Relaxed surfaces of La7W4Ta3O30 (R3)

Miller indices refer to the conventional cell with roughly a = 17.0 Å, c = 6.9 Å. A slab's termination, or an adsorbate's site, needn't be the most stable one. Unless it was free, the lattice is the bulk crystal's, which may come from another functional.

A (11-20) slab (14 La, 60 O, 6 Ta and 8 W atoms), relaxed in r2SCAN+rVV10 with the first 50 atoms held:
88
Lattice="6.8708 0 0 2.2903 9.8324 0 0 0 33.4324" pbc="T T F"
O 4.52 1.511 12.115
O 6.781 6.142 12.085
W 3.428 0 12.474
La 6.867 0 12.474
O 4.495 8.332 12.73
O 2.473 3.59 12.815
O 1.926 7.387 12.916
O 4.453 5.781 13.53
O 2.204 0.972 13.646
Ta 1.105 2.935 13.927
O 6.811 9.388 13.963
La 4.49 3.37 14.116
O 6.796 4.322 14.297
Ta 3.395 7.107 14.29
O 6.506 1.605 14.372
La 6.78 6.726 14.572
O 2.533 9.012 14.867
O 2.215 6.093 15.306
O 4.763 7.743 15.413
O 2.162 2.94 15.456
W 5.833 0.272 15.78
O 4.491 1.508 15.865
La 2.458 0.255 16.066
O 4.506 4.333 16.335
O 7.109 8.827 16.557
O 6.743 6.028 16.953
O 6.973 0.666 17.097
La 2.2 4.653 17.251
O 7.053 3.416 17.711
Ta 5.685 4.707 17.722
O 2.201 7.099 17.988
O 2.528 1.884 18.078
O 4.682 8.587 18.102
O 4.216 5.757 18.651
La 7.038 7.899 18.973
O 4.823 3.254 19.082
W 3.543 7.643 19.101
O 4.682 0.58 19.255
La 7.038 1.678 19.415
W 3.543 1.917 19.572
O 6.785 5.445 19.563
O 2.528 8.954 19.819
O 2.23 3.849 19.861
O 4.823 7.399 20.504
O 2.201 1.226 20.6
O 2.23 6.427 20.63
La 4.577 4.916 20.99
W 8.008 4.916 20.99
O 6.785 3.416 21.245
O 7.053 8.506 21.33
O 8.814 9.182 7.938
O 2.102 1.063 8.503
La 6.699 9.572 8.938
O 4.697 8.242 9.104
Ta 3.291 9.561 9.128
O 4.479 2.15 9.406
O 7.066 3.477 9.459
O 7.1 6.934 9.58
O 6.463 0.789 10.18
W 5.884 2.71 10.499
La 2.455 2.919 10.485
O 2.567 8.145 10.611
O 2.391 5.467 10.66
La 4.751 6.625 10.93
W 8.128 6.811 11.026
O 2.229 0.499 11.051
O 4.864 4.08 11.135
O 6.812 8.779 11.342
O 7.111 2.508 11.963
O 4.221 2.456 21.442
O 6.793 5.888 22.138
O 6.705 0.816 22.193
O 2.19 4.483 22.482
Ta 5.701 7.87 22.5
La 2.192 8.235 22.566
O 4.222 6.543 22.846
Ta 5.67 2.223 22.897
O 4.487 9.246 22.91
La 2.256 1.827 23.03
O 4.932 4.169 23.342
O 4.415 1.404 23.925
O 6.837 7.741 23.929
O 7.117 2.818 24.011
La 7.191 5.174 24.428
W 3.701 5.251 24.373
O 2.327 6.5 24.475
O 2.687 3.935 25.012
O 4.938 5.659 25.558

A (10-10) slab (21 La, 90 O, 9 Ta and 12 W atoms), relaxed in r2SCAN+rVV10 with the first 90 atoms held:
132
Lattice="6.8708 0 0 0 17.0302 0 0 0 34.131" pbc="T T F"
W 3.428 8.515 12.142
La 6.867 8.515 12.142
La 4.49 4.776 12.406
Ta 1.105 5.247 12.352
O 4.52 10.004 12.586
O 2.215 1.823 12.736
O 6.796 3.861 12.725
O 0.243 10.908 12.963
O 0.238 15.86 13.021
O 4.818 12.597 13.148
O 4.52 7.386 13.209
O 2.392 14.142 13.388
O 4.763 0.34 13.469
O 2.473 5.236 13.642
O 2.204 8.771 13.642
La 6.78 1.641 13.689
O 0.243 6.608 13.804
Ta 3.395 1.452 14.124
O 4.453 2.981 14.119
La 4.748 15.013 14.076
O 2.473 11.454 14.232
W 1.253 15.142 14.332
O 6.506 8.956 14.588
O 2.533 16.545 14.576
Ta 1.105 10.331 14.868
O 6.781 14.029 14.876
W 5.833 7.098 15.141
O 4.818 5.603 15.175
La 4.49 10.613 15.248
La 2.458 6.94 15.38
O 1.926 1.897 15.454
O 6.811 16.671 15.547
O 6.781 3.391 15.55
O 4.491 8.126 15.833
O 6.796 11.347 15.882
O 4.453 12.994 15.946
O 4.495 1.171 16.087
O 2.162 9.57 16.194
O 1.926 14.692 16.218
O 2.392 4.623 16.393
O 0.102 6.78 16.479
O 4.495 15.603 16.53
W 1.253 3.306 16.786
La 4.748 3.592 16.803
La 2.287 0 17.058
W 5.718 0 17.058
La 6.78 13.291 17.322
Ta 3.395 13.762 17.268
O 6.811 1.489 17.503
O 2.215 12.376 17.641
O 4.506 10.338 17.652
O 2.533 2.393 17.879
O 2.528 7.345 17.937
O 0.238 4.082 18.064
O 6.811 15.901 18.126
O 4.682 5.627 18.304
O 0.182 8.855 18.385
O 4.495 0.256 18.559
La 2.2 10.156 18.605
O 4.763 13.751 18.559
O 2.533 15.123 18.72
La 0.168 6.498 18.992
Ta 5.685 9.968 19.04
O 6.743 11.496 19.035
O 4.763 2.939 19.148
W 3.543 6.627 19.248
O 1.926 0.441 19.504
O 4.823 8.029 19.492
Ta 3.395 1.815 19.784
O 2.201 5.513 19.792
O 0.238 14.118 20.091
W 1.253 15.613 20.057
La 6.78 2.098 20.165
La 4.748 15.455 20.296
O 4.216 10.413 20.37
O 2.23 8.155 20.463
O 2.201 11.906 20.466
O 6.781 16.641 20.749
O 2.215 2.832 20.798
O 6.743 4.479 20.863
O 6.785 9.686 21.003
O 4.453 1.055 21.11
O 4.216 6.177 21.134
O 4.682 13.138 21.309
O 6.785 7.088 21.446
O 2.392 15.295 21.395
W 3.543 11.821 21.703
La 0.168 12.107 21.719
W 1.137 8.515 21.975
La 4.577 8.515 21.975
O 6.536 10.201 7.913
O 4.905 7.351 8.184
O 2.446 8.844 8.464
O 0.296 5.584 8.561
La 4.436 10.061 8.973
Ta 1.013 9.952 9.142
La 2.536 6.558 9.306
O 2.071 11.447 9.266
W 5.939 6.536 9.391
O 0.301 7.982 9.728
O 4.571 5.39 9.931
O 4.462 8.139 10.613
O 6.441 10.355 10.564
O 4.453 11.932 10.604
O 2.197 4.644 10.999
O 2.222 9.675 11.169
O 6.461 6.175 11.358
O 0.126 13.047 11.366
O 2.183 7.118 11.639
W 5.835 11.825 11.843
La 2.402 12.039 11.904
La 2.301 4.832 22.178
Ta 5.707 5.248 22.238
O 2.262 9.981 22.419
O 4.471 3.99 22.684
O 4.882 10.902 22.747
O 2.199 7.38 23.039
O 2.543 12.449 23.037
O 0.263 5.177 23.512
O 6.837 8.816 23.469
O 4.949 6.68 23.628
O 0.142 11.58 24.089
O 4.198 8.978 24.359
Ta 5.61 10.419 24.731
O 2.704 5.619 24.924
La 2.161 10.487 24.901
W 3.674 7.102 25.033
La 0.255 7.031 25.064
O 4.267 11.338 25.585
O 2.274 8.116 25.744
O 6.745 9.576 25.924
O 4.9 6.882 26.28

A (11-20) slab (21 La, 90 O, 9 Ta and 12 W atoms), relaxed in r2SCAN+rVV10 with the first 53 atoms held:
132
Lattice="6.8708 0 0 2.2903 9.8324 0 0 0 41.9475" pbc="T T F"
W 5.833 0.272 15.78
O 4.491 1.508 15.865
La 2.458 0.255 16.066
O 4.506 4.333 16.335
O 7.109 8.827 16.557
O 6.743 6.028 16.953
O 6.973 0.666 17.097
La 2.2 4.653 17.251
O 7.053 3.416 17.711
Ta 5.685 4.707 17.722
O 2.201 7.099 17.988
O 2.528 1.884 18.078
O 4.682 8.587 18.102
O 4.216 5.757 18.651
La 7.038 7.899 18.973
O 4.823 3.254 19.082
W 3.543 7.643 19.101
O 4.682 0.58 19.255
La 7.038 1.678 19.415
W 3.543 1.917 19.572
O 6.785 5.445 19.563
O 2.528 8.954 19.819
O 2.23 3.849 19.861
O 4.823 7.399 20.504
O 2.201 1.226 20.6
O 2.23 6.427 20.63
La 4.577 4.916 20.99
W 8.008 4.916 20.99
O 6.785 3.416 21.245
O 7.053 8.506 21.33
O 4.216 2.471 21.431
O 6.743 0.864 22.045
O 6.785 5.888 22.161
Ta 5.685 7.851 22.442
O 2.23 4.472 22.478
La 2.2 8.286 22.631
Ta 5.685 2.191 22.805
O 4.506 9.238 22.812
O 4.216 6.521 22.887
La 2.2 1.81 23.087
O 4.823 4.095 23.383
O 4.506 1.177 23.821
O 7.053 2.827 23.928
O 6.743 7.856 23.971
W 3.543 5.188 24.295
O 2.201 6.425 24.38
La 7.038 5.171 24.581
O 2.215 9.25 24.85
O 2.528 3.911 25.072
O 2.162 1.112 25.468
O 4.682 5.582 25.612
La 6.78 9.569 25.766
O 4.763 8.332 26.226
O 8.854 9.208 7.948
O 2.128 1.099 8.533
La 6.74 9.583 8.939
O 4.724 8.265 9.103
Ta 3.325 9.586 9.147
O 4.512 2.162 9.388
O 7.106 3.492 9.443
O 7.141 6.982 9.557
O 6.467 0.801 10.19
W 5.917 2.735 10.476
La 2.498 2.918 10.482
O 2.42 5.476 10.63
O 2.594 8.16 10.62
La 4.777 6.645 10.925
W 8.16 6.817 11.003
O 2.197 0.493 11.075
O 4.887 4.104 11.094
O 6.813 8.821 11.357
O 7.098 2.518 11.964
O 6.812 6.133 12.039
O 4.441 1.567 12.125
W 3.417 0.031 12.499
La 9.158 9.824 12.476
O 4.52 8.312 12.749
O 2.485 3.578 12.801
O 1.93 7.376 12.913
O 4.455 5.77 13.504
O 2.173 0.969 13.665
Ta 1.103 2.94 13.917
O 6.815 9.409 13.976
La 4.498 3.37 14.124
O 6.798 4.33 14.287
Ta 3.398 7.097 14.281
O 6.503 1.616 14.368
La 6.79 6.731 14.554
O 2.53 9.006 14.871
O 2.219 6.083 15.301
O 2.16 2.952 15.445
O 4.765 7.734 15.409
Ta 3.396 9.627 26.236
O 4.485 2.192 26.517
O 6.965 3.682 26.622
O 7.108 6.786 26.61
O 6.515 0.854 27.162
La 2.445 2.982 27.508
W 5.832 2.733 27.629
O 2.542 8.162 27.603
O 2.378 5.498 27.796
La 4.725 6.592 27.922
O 2.206 0.513 28.06
W 8.121 6.849 28.105
O 6.859 8.783 28.349
O 4.818 4.049 28.365
O 7.117 2.504 29.024
O 4.524 1.532 29.143
O 6.754 6.181 29.142
La 0.014 0.016 29.513
W 5.729 9.806 29.478
O 4.562 8.291 29.76
O 2.457 3.61 29.869
O 1.947 7.376 29.969
O 2.22 0.959 30.627
O 4.401 5.715 30.756
Ta 1.113 2.959 31.029
O 6.788 9.403 30.975
La 4.479 3.307 31.077
O 6.515 1.621 31.362
O 6.772 4.329 31.446
Ta 3.359 7.123 31.439
La 6.808 6.747 31.556
O 2.652 9.088 31.852
O 2.247 2.796 32.456
O 2.103 6.322 32.469
O 4.813 7.736 32.54
La 2.599 0.259 32.932
W 5.986 0.325 32.884
O 4.617 1.575 32.99
O 7.264 8.833 33.507
O 0.347 0.728 34.076
